Relaxed structures from a DFT study of the gas-phase ligand exchange SiF4 + AlH(CH3)2 → SiHF3 + Al(CH3)2F

They can include metastable forms and fragments. Learned potentials proposed many of the starting structures.

The products' complex (1 Al, 2 C, 4 F, 7 H and 1 Si atoms, singlet), relaxed in ωB97X-D3(BJ):
15
pbc="F F F"
F 1.358 -0.072 -0.31
Si 1.414 -0.385 -1.932
F 0.939 0.889 -2.722
F -0.821 -0.403 -1.298
F 2.992 -0.409 -2.119
Al -0.563 0.028 0.353
C -0.811 1.911 0.741
H -0.258 2.219 1.645
H -1.874 2.146 0.922
H -0.475 2.548 -0.094
C -0.686 -1.461 1.59
H -0.128 -1.264 2.521
H -1.733 -1.652 1.881
H -0.296 -2.397 1.157
H 0.942 -1.699 -2.337

An intermediate (1 Al, 2 C, 4 F, 7 H and 1 Si atoms, singlet), relaxed in ωB97X-D3(BJ):
15
pbc="F F F"
F 1.184 -1.956 2.628
Si 0.72 -1.728 1.115
F 0.396 -0.067 1.449
F 2.086 -2.082 0.383
F -0.505 -2.74 1.081
Al -0.185 0.419 -0.296
C 1.214 1.466 -1.125
H 2.213 1.046 -0.923
H 1.208 2.507 -0.76
H 1.089 1.509 -2.22
C -2.102 0.675 -0.24
H -2.363 1.654 0.196
H -2.542 0.647 -1.251
H -2.602 -0.102 0.36
H 0.188 -1.248 -0.396
